Relaxed structures from a DFT study of the ligand transfer F* + Si(CH3)4 → CH3* + SiF(CH3)3, which hands CH3 to a top Sn atom (originally bonded to 6 F) on SnF4(001)

They can include metastable forms and reference structures, such as a clean host or a free molecule. Learned potentials proposed many of the starting structures, and made any amorphous part.

A slab (C4F120H12SiSn30), relaxed in r2SCAN+rVV10 with the first 40 atoms held:
167
Lattice="12.8433 0 0 0.0001 12.8432 0 0 0 30" pbc="T T F"
F 6.421 -0.001 6
F 2.568 1.284 6
F 11.558 2.568 6
F 7.705 3.852 6
F 3.853 5.136 6
F 0 6.421 6
F 8.99 7.705 6
F 5.137 8.99 6
F 1.284 10.274 6
F 10.274 11.558 6
Sn 6.421 -0.001 7.871
F 4.495 0.642 7.851
F 10.916 0.641 7.852
Sn 2.568 1.284 7.872
F 0.641 1.926 7.852
F 7.064 1.926 7.851
Sn 11.558 2.568 7.872
F 3.21 3.21 7.852
F 9.632 3.211 7.852
Sn 7.705 3.852 7.872
F 5.779 4.495 7.852
F 12.201 4.494 7.852
Sn 3.852 5.137 7.872
F 1.926 5.779 7.852
F 8.348 5.779 7.852
Sn -0.001 6.421 7.871
F 4.495 7.063 7.851
F 10.916 7.063 7.852
Sn 8.99 7.705 7.872
F 0.642 8.347 7.852
F 7.063 8.348 7.852
Sn 5.137 8.989 7.872
F 3.21 9.632 7.852
F 9.633 9.632 7.852
Sn 1.284 10.274 7.872
F 5.779 10.916 7.852
F 12.201 10.916 7.852
Sn 10.274 11.558 7.872
F 1.927 12.2 7.852
F 8.348 12.2 7.852
F -0.001 -0.001 9.814
F 6.42 -0.001 9.761
F 2.568 1.284 9.762
F 8.99 1.285 9.824
F 5.137 2.568 9.815
F 11.559 2.569 9.761
F 1.284 3.852 9.814
F 7.705 3.853 9.761
F 3.853 5.136 9.761
F 10.274 5.136 9.82
F -0.001 6.42 9.761
F 6.422 6.421 9.817
F 2.569 7.704 9.815
F 8.99 7.705 9.761
F 5.137 8.99 9.761
F 11.558 8.989 9.812
F 1.283 10.274 9.761
F 7.706 10.273 9.812
F 3.853 11.56 9.81
F 10.275 11.557 9.761
Sn -0.001 0 11.704
F 4.499 0.64 11.705
F 10.917 0.644 11.705
Sn 8.99 1.283 11.715
F 0.636 1.928 11.705
F 7.065 1.93 11.707
Sn 5.138 2.568 11.705
F 3.211 3.212 11.705
F 9.631 3.21 11.711
Sn 1.284 3.852 11.704
F 5.783 4.493 11.708
F 12.199 4.491 11.709
Sn 10.274 5.136 11.71
F 1.925 5.779 11.704
F 8.346 5.772 11.708
Sn 6.421 6.421 11.707
F 4.494 7.061 11.702
F 10.916 7.062 11.705
Sn 2.569 7.705 11.705
F 0.642 8.347 11.701
F 7.064 8.347 11.705
Sn 11.559 8.989 11.701
F 3.213 9.631 11.699
F 9.633 9.633 11.706
Sn 7.706 10.274 11.702
F 5.779 10.917 11.704
F 12.198 10.917 11.705
Sn 3.852 11.558 11.7
F 1.926 12.2 11.702
F 8.348 12.2 11.702
F 6.451 0.013 13.647
F 12.84 0 13.593
F 2.562 1.286 13.631
F 8.989 1.283 13.606
F 5.139 2.569 13.595
F 1.281 3.852 13.594
F 3.852 5.145 13.647
F 10.275 5.134 13.599
F 0.001 6.427 13.644
F 6.421 6.417 13.597
F 2.568 7.705 13.594
F 8.987 7.691 13.642
F 5.129 8.974 13.644
F 11.558 8.993 13.591
F 1.298 10.267 13.638
F 7.705 10.275 13.592
F 3.857 11.558 13.59
F 10.26 11.59 13.648
F 11.533 2.556 13.668
F 7.719 3.837 13.675
F 4.495 0.652 15.519
Sn 2.568 1.283 15.521
F 0.639 1.914 15.543
F 3.201 3.212 15.545
F 5.775 4.489 15.55
F 12.2 4.497 15.542
Sn 3.851 5.136 15.537
Sn -0.001 6.422 15.534
Sn 8.99 7.706 15.532
F 7.061 8.339 15.55
Sn 5.138 8.989 15.534
F 9.625 9.633 15.516
Sn 1.286 10.274 15.528
F 5.783 10.912 15.52
F 12.208 10.924 15.517
Sn 10.278 11.556 15.537
F 1.936 12.197 15.544
Sn 6.418 12.841 15.536
F 10.909 0.643 15.612
F 7.069 1.921 15.604
Sn 11.559 2.568 15.558
F 9.632 3.21 15.617
Sn 7.705 3.851 15.564
F 1.927 5.782 15.558
F 8.354 5.779 15.571
F 4.494 7.063 15.576
F 10.917 7.065 15.556
F 0.641 8.348 15.557
F 3.211 9.628 15.565
F 8.347 12.195 15.609
F 2.577 1.28 17.393
F 11.629 2.603 17.427
F 7.665 3.901 17.435
F 3.85 5.122 17.409
F 12.84 6.416 17.406
F 8.996 7.743 17.404
F 5.156 9.016 17.406
F 1.269 10.286 17.399
F 10.325 11.467 17.406
F 6.331 12.803 17.405
H 8.73 0.493 18.113
C 8.93 1.075 19.015
H 9.975 1.393 18.992
H 8.302 1.969 18.989
H 9.423 10.704 19.707
H 6.555 11.689 19.702
Si 8.568 0.039 20.541
H 6.098 0.364 20.47
C 9.655 11.358 20.55
H 10.715 11.614 20.485
C 6.774 12.352 20.542
H 9.508 10.779 21.465
H 6.529 11.81 21.459
C 8.914 1.077 22.061
H 9.959 1.391 22.104
H 8.297 1.978 22.073
H 8.7 0.518 22.975

A slab (C4F120H12SiSn30), relaxed in r2SCAN+rVV10 with the first 40 atoms held:
167
Lattice="12.8433 0 0 0.0001 12.8432 0 0 0 30" pbc="T T F"
F 6.421 -0.001 6
F 2.568 1.284 6
F 11.558 2.568 6
F 7.705 3.852 6
F 3.853 5.136 6
F 0 6.421 6
F 8.99 7.705 6
F 5.137 8.99 6
F 1.284 10.274 6
F 10.274 11.558 6
Sn 6.421 -0.001 7.871
F 4.495 0.642 7.851
F 10.916 0.641 7.852
Sn 2.568 1.284 7.872
F 0.641 1.926 7.852
F 7.064 1.926 7.851
Sn 11.558 2.568 7.872
F 3.21 3.21 7.852
F 9.632 3.211 7.852
Sn 7.705 3.852 7.872
F 5.779 4.495 7.852
F 12.201 4.494 7.852
Sn 3.852 5.137 7.872
F 1.926 5.779 7.852
F 8.348 5.779 7.852
Sn -0.001 6.421 7.871
F 4.495 7.063 7.851
F 10.916 7.063 7.852
Sn 8.99 7.705 7.872
F 0.642 8.347 7.852
F 7.063 8.348 7.852
Sn 5.137 8.989 7.872
F 3.21 9.632 7.852
F 9.633 9.632 7.852
Sn 1.284 10.274 7.872
F 5.779 10.916 7.852
F 12.201 10.916 7.852
Sn 10.274 11.558 7.872
F 1.927 12.2 7.852
F 8.348 12.2 7.852
F -0.001 0 9.809
F 6.422 -0.001 9.761
F 2.568 1.283 9.761
F 8.989 1.286 9.819
F 5.139 2.568 9.832
F 11.558 2.569 9.762
F 1.285 3.854 9.812
F 7.706 3.853 9.761
F 3.853 5.138 9.761
F 10.273 5.135 9.811
F 0 6.42 9.761
F 6.422 6.421 9.817
F 2.569 7.705 9.812
F 8.989 7.705 9.761
F 5.137 8.99 9.761
F 11.559 8.991 9.812
F 1.285 10.275 9.761
F 7.704 10.274 9.814
F 3.855 11.559 9.814
F 10.273 11.559 9.761
Sn -0.001 0 11.698
F 4.499 0.641 11.709
F 10.916 0.641 11.702
Sn 8.989 1.284 11.709
F 0.647 1.925 11.7
F 7.063 1.926 11.713
Sn 5.138 2.569 11.722
F 3.212 3.214 11.707
F 9.623 3.214 11.711
Sn 1.285 3.853 11.702
F 5.781 4.494 11.711
F 12.202 4.495 11.701
Sn 10.275 5.137 11.701
F 1.933 5.777 11.708
F 8.346 5.773 11.711
Sn 6.421 6.421 11.707
F 4.492 7.056 11.707
F 10.914 7.065 11.698
Sn 2.568 7.707 11.701
F 0.641 8.346 11.698
F 7.063 8.348 11.704
Sn 11.559 8.99 11.702
F 3.212 9.632 11.701
F 9.634 9.637 11.699
Sn 7.706 10.274 11.704
F 5.782 10.925 11.71
F 12.201 10.917 11.701
Sn 3.853 11.56 11.703
F 1.928 12.204 11.703
F 8.342 12.203 11.707
F 0.005 0 13.588
F 2.596 1.303 13.645
F 8.992 1.281 13.598
F 5.132 2.566 13.614
F 11.563 2.566 13.628
F 1.286 3.852 13.592
F 10.272 5.138 13.59
F 6.421 6.423 13.596
F 12.832 6.431 13.634
F 2.569 7.701 13.591
F 9 7.727 13.634
F 5.134 8.991 13.633
F 11.56 8.992 13.592
F 1.282 10.262 13.634
F 7.706 10.281 13.594
F 3.851 11.562 13.593
F 10.274 11.556 13.645
F 6.416 0.039 13.684
F 7.657 3.827 13.683
F 3.882 5.101 13.678
F 10.928 0.641 15.549
Sn 2.564 1.282 15.533
F 0.644 1.936 15.528
Sn 11.558 2.57 15.518
F 9.633 3.197 15.522
F 12.192 4.499 15.54
F 1.919 5.774 15.518
F 8.34 5.791 15.505
Sn 12.841 6.422 15.524
F 4.506 7.062 15.539
Sn 8.989 7.71 15.524
F 7.067 8.362 15.542
Sn 5.138 8.992 15.523
F 3.208 9.625 15.549
Sn 1.285 10.273 15.524
F 5.769 10.919 15.537
Sn 10.276 11.561 15.534
F 1.93 12.196 15.514
Sn 6.421 0.002 15.573
F 4.491 0.643 15.611
F 3.205 3.21 15.622
Sn 7.709 3.859 15.572
Sn 3.85 5.139 15.566
F 10.916 7.069 15.555
F 0.642 8.348 15.558
F 9.634 9.636 15.566
F 12.202 10.914 15.55
F 8.352 12.209 15.558
F 7.069 1.93 15.661
F 5.779 4.497 15.661
F 2.485 1.225 17.404
F 11.57 2.574 17.391
F 7.864 3.947 17.434
F 3.769 5.237 17.434
F 0.009 6.415 17.395
F 8.976 7.689 17.396
F 5.139 8.98 17.395
F 1.292 10.295 17.396
F 10.282 11.568 17.406
F 6.439 12.745 17.442
H 4.719 2.392 17.791
H 6.278 2.189 18.61
C 5.292 2.651 18.685
H 5.422 3.734 18.709
H 3.637 12.707 19.314
H 2.068 2.51 19.513
H 5.225 12.549 20.07
C 4.246 0.183 20.163
Si 4.403 2.045 20.227
C 2.71 2.836 20.333
H 2.776 3.926 20.297
H 3.774 12.641 21.071
H 2.211 2.565 21.267
H 6.433 2.127 21.665
C 5.424 2.543 21.716
H 5.516 3.629 21.788
H 4.966 2.188 22.643

A slab (C4F120H12SiSn30), relaxed in r2SCAN+rVV10 with the first 40 atoms held:
167
Lattice="12.8433 0 0 0.0001 12.8432 0 0 0 30" pbc="T T F"
F 6.421 -0.001 6
F 2.568 1.284 6
F 11.558 2.568 6
F 7.705 3.852 6
F 3.853 5.136 6
F 0 6.421 6
F 8.99 7.705 6
F 5.137 8.99 6
F 1.284 10.274 6
F 10.274 11.558 6
Sn 6.421 -0.001 7.871
F 4.495 0.642 7.851
F 10.916 0.641 7.852
Sn 2.568 1.284 7.872
F 0.641 1.926 7.852
F 7.064 1.926 7.851
Sn 11.558 2.568 7.872
F 3.21 3.21 7.852
F 9.632 3.211 7.852
Sn 7.705 3.852 7.872
F 5.779 4.495 7.852
F 12.201 4.494 7.852
Sn 3.852 5.137 7.872
F 1.926 5.779 7.852
F 8.348 5.779 7.852
Sn -0.001 6.421 7.871
F 4.495 7.063 7.851
F 10.916 7.063 7.852
Sn 8.99 7.705 7.872
F 0.642 8.347 7.852
F 7.063 8.348 7.852
Sn 5.137 8.989 7.872
F 3.21 9.632 7.852
F 9.633 9.632 7.852
Sn 1.284 10.274 7.872
F 5.779 10.916 7.852
F 12.201 10.916 7.852
Sn 10.274 11.558 7.872
F 1.927 12.2 7.852
F 8.348 12.2 7.852
F 6.42 -0.001 9.761
F 2.568 1.284 9.762
F 8.99 1.287 9.823
F 5.136 2.567 9.811
F 11.558 2.568 9.761
F 1.284 3.854 9.815
F 7.704 3.853 9.761
F 3.853 5.136 9.761
F 10.273 5.135 9.821
F 6.423 6.422 9.82
F 12.841 6.421 9.761
F 2.568 7.703 9.816
F 8.991 7.705 9.761
F 5.137 8.99 9.761
F 11.558 8.99 9.813
F 1.283 10.274 9.762
F 7.706 10.271 9.817
F 3.852 11.56 9.808
F 10.275 11.557 9.761
F 12.842 12.841 9.812
Sn -0.001 0 11.702
F 4.499 0.64 11.705
F 10.916 0.643 11.706
Sn 8.989 1.283 11.714
F 0.633 1.929 11.7
F 7.065 1.93 11.706
Sn 5.137 2.569 11.7
F 3.211 3.214 11.703
F 9.632 3.209 11.713
Sn 1.283 3.852 11.705
F 5.781 4.494 11.707
F 12.199 4.492 11.709
Sn 10.273 5.136 11.711
F 1.926 5.779 11.705
F 8.346 5.776 11.711
Sn 6.421 6.421 11.711
F 4.495 7.062 11.705
F 10.914 7.063 11.706
Sn 2.568 7.705 11.706
F 0.641 8.346 11.702
F 7.064 8.348 11.71
Sn 11.558 8.988 11.702
F 3.216 9.629 11.698
F 9.632 9.631 11.709
Sn 7.706 10.274 11.707
F 5.778 10.914 11.702
F 12.194 10.918 11.709
Sn 3.852 11.557 11.697
F 1.925 12.199 11.7
F 8.349 12.199 11.697
F 12.838 0 13.591
F 2.544 1.293 13.62
F 8.987 1.283 13.604
F 5.14 2.567 13.59
F 1.281 3.852 13.594
F 10.275 5.137 13.601
F 0 6.423 13.647
F 6.419 6.417 13.6
F 2.57 7.704 13.596
F 11.555 8.99 13.592
F 1.308 10.261 13.626
F 7.702 10.275 13.598
F 3.86 11.556 13.587
F 6.469 12.834 13.633
F 11.545 2.559 13.672
F 7.715 3.849 13.67
F 3.855 5.146 13.651
F 8.981 7.698 13.659
F 5.134 8.978 13.658
F 10.231 11.586 13.656
Sn 6.414 -0.001 15.521
F 4.49 0.645 15.466
Sn 2.567 1.283 15.511
F 3.202 3.211 15.541
Sn 3.851 5.135 15.54
Sn 12.842 6.422 15.536
Sn 8.988 7.705 15.549
Sn 5.136 8.989 15.548
F 9.614 9.637 15.546
Sn 1.282 10.275 15.516
F 5.792 10.911 15.54
F 12.205 10.917 15.476
Sn 10.276 11.556 15.544
F 1.93 12.199 15.532
F 10.904 0.644 15.597
F 0.64 1.915 15.563
F 7.072 1.918 15.57
Sn 11.558 2.568 15.562
F 9.633 3.215 15.6
Sn 7.705 3.85 15.56
F 5.776 4.489 15.559
F 12.201 4.496 15.555
F 1.926 5.78 15.56
F 8.35 5.777 15.582
F 4.491 7.063 15.583
F 10.917 7.069 15.557
F 0.645 8.346 15.553
F 7.058 8.335 15.575
F 3.21 9.635 15.568
F 8.343 12.196 15.654
F 6.273 0.022 17.388
F 2.606 1.266 17.382
F 11.602 2.59 17.432
F 7.677 3.857 17.431
F 3.846 5.117 17.412
F 12.84 6.423 17.408
F 9.005 7.716 17.421
F 5.138 9.015 17.419
F 1.25 10.295 17.388
F 10.406 11.475 17.408
H 8.539 0.94 18.002
H 7.517 10.937 18.425
H 10.083 0.72 18.843
C 9.026 0.955 18.981
H 9.006 10.412 19.225
H 8.958 1.977 19.361
C 8.036 10.885 19.386
H 5.851 0.452 19.786
H 7.448 10.227 20.031
Si 8.209 12.585 20.164
C 6.517 0.38 20.648
H 6.583 1.372 21.101
H 10.28 12.071 21.435
H 6.047 12.557 21.375
C 9.285 12.443 21.689
H 9.409 0.568 22.18
H 8.85 11.755 22.419

A slab (CF119H3Sn30), relaxed in r2SCAN+rVV10 with the first 40 atoms held:
153
Lattice="12.8433 0 0 0.0001 12.8432 0 0 0 30" pbc="T T F"
F 6.421 -0.001 6
F 2.568 1.284 6
F 11.558 2.568 6
F 7.705 3.852 6
F 3.853 5.136 6
F 0 6.421 6
F 8.99 7.705 6
F 5.137 8.99 6
F 1.284 10.274 6
F 10.274 11.558 6
Sn 6.421 -0.001 7.871
F 4.495 0.642 7.851
F 10.916 0.641 7.852
Sn 2.568 1.284 7.872
F 0.641 1.926 7.852
F 7.064 1.926 7.851
Sn 11.558 2.568 7.872
F 3.21 3.21 7.852
F 9.632 3.211 7.852
Sn 7.705 3.852 7.872
F 5.779 4.495 7.852
F 12.201 4.494 7.852
Sn 3.852 5.137 7.872
F 1.926 5.779 7.852
F 8.348 5.779 7.852
Sn -0.001 6.421 7.871
F 4.495 7.063 7.851
F 10.916 7.063 7.852
Sn 8.99 7.705 7.872
F 0.642 8.347 7.852
F 7.063 8.348 7.852
Sn 5.137 8.989 7.872
F 3.21 9.632 7.852
F 9.633 9.632 7.852
Sn 1.284 10.274 7.872
F 5.779 10.916 7.852
F 12.201 10.916 7.852
Sn 10.274 11.558 7.872
F 1.927 12.2 7.852
F 8.348 12.2 7.852
F -0.001 -0.001 9.809
F 6.421 -0.001 9.761
F 2.571 1.283 9.762
F 8.979 1.279 9.826
F 5.142 2.557 9.826
F 11.555 2.568 9.761
F 7.705 3.85 9.762
F 1.283 3.852 9.809
F 3.852 5.134 9.761
F 10.274 5.138 9.81
F 0 6.421 9.761
F 6.422 6.421 9.809
F 2.568 7.704 9.81
F 8.99 7.709 9.761
F 5.138 8.992 9.761
F 11.56 8.99 9.81
F 1.287 10.274 9.761
F 7.701 10.285 9.826
F 3.863 11.563 9.826
F 10.272 11.559 9.762
Sn -0.001 0 11.699
F 4.505 0.638 11.736
F 10.917 0.64 11.698
Sn 8.989 1.285 11.716
F 0.632 1.929 11.695
F 7.06 1.916 11.736
Sn 5.136 2.568 11.715
F 3.208 3.209 11.699
F 9.631 3.213 11.699
Sn 1.282 3.852 11.699
F 5.78 4.495 11.698
F 12.2 4.498 11.699
Sn 10.273 5.138 11.7
F 1.923 5.779 11.699
F 8.351 5.789 11.696
Sn 6.421 6.421 11.7
F 4.492 7.054 11.695
F 10.92 7.064 11.7
Sn 2.569 7.704 11.7
F 0.642 8.345 11.7
F 7.062 8.347 11.698
Sn 11.56 8.99 11.7
F 3.211 9.629 11.699
F 9.635 9.633 11.699
Sn 7.706 10.274 11.716
F 5.783 10.926 11.736
F 12.21 10.913 11.696
Sn 3.853 11.558 11.715
F 1.925 12.201 11.698
F 8.337 12.204 11.736
F -0.001 0 13.59
F 2.524 1.293 13.622
F 9.02 1.3 13.604
F 5.121 2.598 13.604
F 11.565 2.579 13.637
F 1.28 3.859 13.59
F 7.718 3.897 13.623
F 3.843 5.146 13.637
F 10.282 5.142 13.591
F 0.001 6.421 13.649
F 6.421 6.422 13.591
F 2.563 7.701 13.591
F 9 7.702 13.64
F 5.126 8.946 13.624
F 11.563 8.984 13.591
F 7.722 10.242 13.604
F 1.279 10.265 13.64
F 3.821 11.541 13.603
F 10.316 11.546 13.623
F 6.422 0 13.797
F 4.44 0.65 15.544
F 10.934 0.644 15.548
Sn 2.546 1.284 15.513
F 7.081 1.979 15.546
Sn 11.548 2.576 15.526
F 3.186 3.213 15.545
Sn 7.706 3.876 15.514
Sn 3.846 5.127 15.526
Sn 0 6.421 15.537
Sn 8.998 7.716 15.528
Sn 5.138 8.969 15.514
Sn 1.294 10.267 15.529
F 5.764 10.866 15.545
Sn 10.296 11.559 15.514
F 8.396 12.175 15.546
F 0.628 1.934 15.569
F 9.636 3.24 15.551
F 5.779 4.517 15.551
F 12.209 4.494 15.566
F 1.927 5.785 15.567
F 8.356 5.794 15.569
F 4.486 7.05 15.574
F 10.917 7.056 15.566
F 0.636 8.347 15.566
F 7.064 8.327 15.554
F 3.208 9.606 15.553
F 9.663 9.629 15.555
F 12.214 10.908 15.57
F 1.902 12.202 15.557
Sn 6.421 0 15.69
F 2.562 1.289 17.393
F 11.527 2.566 17.4
F 7.702 3.868 17.395
F 3.853 5.101 17.401
F 0 6.421 17.41
F 8.992 7.735 17.403
F 5.143 8.985 17.395
F 1.313 10.273 17.403
F 10.288 11.572 17.394
C 6.429 0.03 17.787
H 7.446 0.245 18.108
H 5.742 0.811 18.106
H 6.104 11.896 18.137

A slab (C4F120H12SiSn30), relaxed in r2SCAN+rVV10 with the first 40 atoms held:
167
Lattice="12.8433 0 0 0.0001 12.8432 0 0 0 30" pbc="T T F"
F 6.421 -0.001 6
F 2.568 1.284 6
F 11.558 2.568 6
F 7.705 3.852 6
F 3.853 5.136 6
F 0 6.421 6
F 8.99 7.705 6
F 5.137 8.99 6
F 1.284 10.274 6
F 10.274 11.558 6
Sn 6.421 -0.001 7.871
F 4.495 0.642 7.851
F 10.916 0.641 7.852
Sn 2.568 1.284 7.872
F 0.641 1.926 7.852
F 7.064 1.926 7.851
Sn 11.558 2.568 7.872
F 3.21 3.21 7.852
F 9.632 3.211 7.852
Sn 7.705 3.852 7.872
F 5.779 4.495 7.852
F 12.201 4.494 7.852
Sn 3.852 5.137 7.872
F 1.926 5.779 7.852
F 8.348 5.779 7.852
Sn -0.001 6.421 7.871
F 4.495 7.063 7.851
F 10.916 7.063 7.852
Sn 8.99 7.705 7.872
F 0.642 8.347 7.852
F 7.063 8.348 7.852
Sn 5.137 8.989 7.872
F 3.21 9.632 7.852
F 9.633 9.632 7.852
Sn 1.284 10.274 7.872
F 5.779 10.916 7.852
F 12.201 10.916 7.852
Sn 10.274 11.558 7.872
F 1.927 12.2 7.852
F 8.348 12.2 7.852
F -0.001 0 9.811
F 2.568 1.283 9.761
F 8.989 1.284 9.816
F 5.137 2.567 9.831
F 11.558 2.568 9.762
F 1.284 3.852 9.815
F 7.706 3.853 9.761
F 3.852 5.137 9.761
F 10.273 5.135 9.812
F 0 6.42 9.761
F 6.421 6.42 9.816
F 2.569 7.704 9.812
F 8.989 7.704 9.761
F 5.137 8.989 9.762
F 11.559 8.989 9.812
F 1.285 10.275 9.761
F 7.704 10.274 9.812
F 3.853 11.559 9.813
F 10.273 11.559 9.761
F 6.422 12.842 9.761
F 4.495 0.641 11.709
F 10.915 0.64 11.703
Sn 8.989 1.283 11.706
F 0.648 1.923 11.705
F 7.063 1.926 11.711
Sn 5.137 2.567 11.722
F 3.211 3.211 11.708
F 9.623 3.212 11.709
Sn 1.285 3.851 11.704
F 5.779 4.493 11.71
F 12.201 4.495 11.703
Sn 10.274 5.136 11.701
F 1.932 5.776 11.708
F 8.345 5.772 11.709
Sn 6.42 6.419 11.706
F 4.492 7.054 11.706
F 10.914 7.063 11.699
Sn 2.568 7.705 11.701
F 0.641 8.344 11.699
F 7.064 8.346 11.703
Sn 11.558 8.989 11.702
F 3.21 9.632 11.701
F 9.633 9.634 11.699
Sn 7.706 10.273 11.701
F 5.782 10.923 11.707
F 12.202 10.915 11.699
Sn 3.853 11.558 11.703
F 1.927 12.204 11.706
F 8.343 12.202 11.707
Sn 12.842 12.842 11.7
F 8.99 1.282 13.596
F 5.134 2.566 13.613
F 11.561 2.566 13.629
F 1.286 3.852 13.594
F 10.27 5.136 13.591
F 6.42 6.42 13.596
F 12.832 6.427 13.637
F 2.569 7.7 13.591
F 8.998 7.718 13.637
F 5.136 8.985 13.627
F 11.559 8.989 13.592
F 1.276 10.262 13.636
F 7.706 10.278 13.591
F 3.85 11.559 13.593
F 10.283 11.551 13.641
F 0.005 12.842 13.59
F 6.409 0.039 13.674
F 2.599 1.303 13.662
F 7.66 3.829 13.678
F 3.876 5.098 13.676
F 10.929 0.637 15.545
F 0.642 1.938 15.533
Sn 11.557 2.568 15.52
F 9.629 3.195 15.524
F 12.19 4.496 15.542
F 1.919 5.77 15.524
F 8.339 5.786 15.518
Sn 12.841 6.419 15.527
F 4.505 7.06 15.536
Sn 8.989 7.706 15.527
F 7.065 8.356 15.544
Sn 5.137 8.988 15.518
F 3.208 9.623 15.541
Sn 1.284 10.271 15.526
F 5.77 10.915 15.523
Sn 10.276 11.558 15.531
F 1.928 12.195 15.523
F 8.355 12.208 15.534
F 4.49 0.632 15.623
Sn 2.563 1.281 15.551
F 3.214 3.206 15.635
Sn 7.706 3.854 15.566
Sn 3.85 5.136 15.564
F 10.916 7.066 15.558
F 0.641 8.345 15.558
F 9.633 9.632 15.563
F 12.201 10.912 15.56
Sn 6.423 12.84 15.562
F 7.061 1.927 15.65
F 5.777 4.492 15.653
F 2.472 1.226 17.42
F 11.558 2.57 17.392
F 7.836 3.924 17.432
F 3.782 5.241 17.432
F 0.009 6.408 17.399
F 8.977 7.691 17.399
F 5.135 8.993 17.39
F 1.298 10.281 17.398
F 10.268 11.57 17.403
F 6.463 12.728 17.43
H 4.782 1.848 18.021
H 6.31 2.517 18.628
H 4.828 3.484 18.704
C 5.232 2.474 18.795
H 5.243 12.205 19.895
H 2.589 0.882 19.993
H 6.74 0.117 20.437
Si 4.863 1.747 20.488
C 5.664 0.061 20.621
H 2.507 2.545 20.571
C 3.013 1.587 20.712
H 5.519 12.48 21.617
H 2.768 1.226 21.714
H 6.644 3.02 21.669
H 5.105 3.877 21.746
C 5.567 2.888 21.794
H 5.395 2.491 22.797

A slab (C4F120H12SiSn30), relaxed in r2SCAN+rVV10 with the first 40 atoms held:
167
Lattice="12.8433 0 0 0.0001 12.8432 0 0 0 30" pbc="T T F"
F 6.421 -0.001 6
F 2.568 1.284 6
F 11.558 2.568 6
F 7.705 3.852 6
F 3.853 5.136 6
F 0 6.421 6
F 8.99 7.705 6
F 5.137 8.99 6
F 1.284 10.274 6
F 10.274 11.558 6
Sn 6.421 -0.001 7.871
F 4.495 0.642 7.851
F 10.916 0.641 7.852
Sn 2.568 1.284 7.872
F 0.641 1.926 7.852
F 7.064 1.926 7.851
Sn 11.558 2.568 7.872
F 3.21 3.21 7.852
F 9.632 3.211 7.852
Sn 7.705 3.852 7.872
F 5.779 4.495 7.852
F 12.201 4.494 7.852
Sn 3.852 5.137 7.872
F 1.926 5.779 7.852
F 8.348 5.779 7.852
Sn -0.001 6.421 7.871
F 4.495 7.063 7.851
F 10.916 7.063 7.852
Sn 8.99 7.705 7.872
F 0.642 8.347 7.852
F 7.063 8.348 7.852
Sn 5.137 8.989 7.872
F 3.21 9.632 7.852
F 9.633 9.632 7.852
Sn 1.284 10.274 7.872
F 5.779 10.916 7.852
F 12.201 10.916 7.852
Sn 10.274 11.558 7.872
F 1.927 12.2 7.852
F 8.348 12.2 7.852
F -0.001 0 9.808
F 2.568 1.283 9.761
F 8.99 1.285 9.815
F 5.138 2.569 9.829
F 11.558 2.569 9.762
F 1.285 3.853 9.812
F 7.706 3.853 9.761
F 3.852 5.137 9.761
F 10.273 5.136 9.812
F 0 6.42 9.761
F 6.422 6.42 9.819
F 2.569 7.705 9.815
F 8.989 7.705 9.761
F 5.137 8.99 9.761
F 11.56 8.989 9.814
F 1.285 10.275 9.761
F 7.704 10.274 9.813
F 3.855 11.558 9.814
F 10.274 11.559 9.761
F 6.422 12.842 9.761
Sn 0 -0.001 11.698
F 4.498 0.641 11.705
F 10.916 0.64 11.701
Sn 8.989 1.284 11.705
F 0.648 1.924 11.701
F 7.064 1.927 11.709
Sn 5.138 2.568 11.72
F 3.213 3.215 11.707
F 9.623 3.213 11.708
Sn 1.285 3.852 11.701
F 5.78 4.494 11.712
F 12.203 4.497 11.701
Sn 10.275 5.137 11.702
F 1.932 5.777 11.708
F 8.346 5.773 11.711
Sn 6.421 6.42 11.709
F 4.493 7.056 11.707
F 10.915 7.064 11.7
Sn 2.569 7.706 11.705
F 0.642 8.346 11.702
F 7.063 8.347 11.705
Sn 11.559 8.99 11.704
F 3.211 9.632 11.704
F 9.634 9.634 11.699
Sn 7.706 10.273 11.702
F 5.781 10.921 11.71
F 12.204 10.915 11.7
Sn 3.853 11.559 11.703
F 1.927 12.2 11.702
F 8.343 12.202 11.706
F 0.006 -0.001 13.588
F 2.599 1.292 13.638
F 8.99 1.28 13.595
F 5.133 2.566 13.611
F 11.559 2.569 13.621
F 1.288 3.852 13.591
F 10.273 5.137 13.591
F 6.422 6.421 13.598
F 12.838 6.432 13.641
F 2.569 7.701 13.595
F 8.999 7.721 13.638
F 5.132 8.978 13.64
F 11.56 8.99 13.594
F 1.28 10.262 13.645
F 7.706 10.279 13.592
F 10.284 11.549 13.638
F 3.851 11.561 13.593
F 6.408 0.041 13.67
F 7.663 3.829 13.679
F 3.88 5.116 13.678
F 10.927 0.639 15.538
Sn 2.564 1.283 15.527
F 0.641 1.934 15.511
Sn 11.557 2.569 15.512
F 9.632 3.197 15.522
F 12.195 4.497 15.539
F 1.924 5.778 15.531
F 8.342 5.787 15.517
Sn -0.001 6.421 15.531
Sn 8.99 7.707 15.528
F 7.067 8.357 15.548
Sn 5.139 8.99 15.53
Sn 1.287 10.273 15.535
F 5.767 10.918 15.518
Sn 10.276 11.56 15.528
F 1.934 12.198 15.524
F 8.353 12.207 15.532
F 4.492 0.643 15.621
F 7.066 1.925 15.649
F 3.209 3.207 15.597
Sn 7.708 3.855 15.568
F 5.78 4.494 15.648
Sn 3.852 5.137 15.567
F 4.508 7.06 15.567
F 10.918 7.066 15.558
F 0.639 8.349 15.575
F 3.208 9.618 15.553
F 9.634 9.634 15.565
F 12.203 10.913 15.563
Sn 6.422 12.841 15.559
F 2.47 1.261 17.398
F 11.565 2.564 17.384
F 7.842 3.927 17.432
F 3.782 5.191 17.437
F 0.006 6.403 17.403
F 8.982 7.693 17.4
F 5.148 9.009 17.402
F 1.305 10.306 17.407
F 10.272 11.575 17.4
F 6.46 12.724 17.426
H 4.737 2.395 17.835
H 6.308 2.119 18.614
C 5.32 2.564 18.746
H 5.446 3.642 18.87
H 3.56 12.623 19.09
H 2.139 2.483 19.601
H 5.157 12.309 19.777
C 4.204 12.813 19.951
Si 4.444 1.807 20.228
C 2.79 2.651 20.461
H 2.909 3.73 20.584
H 3.736 12.345 20.82
H 2.272 2.271 21.345
H 6.491 1.59 21.62
C 5.516 2.068 21.742
H 5.689 3.128 21.938
H 5.048 1.64 22.631
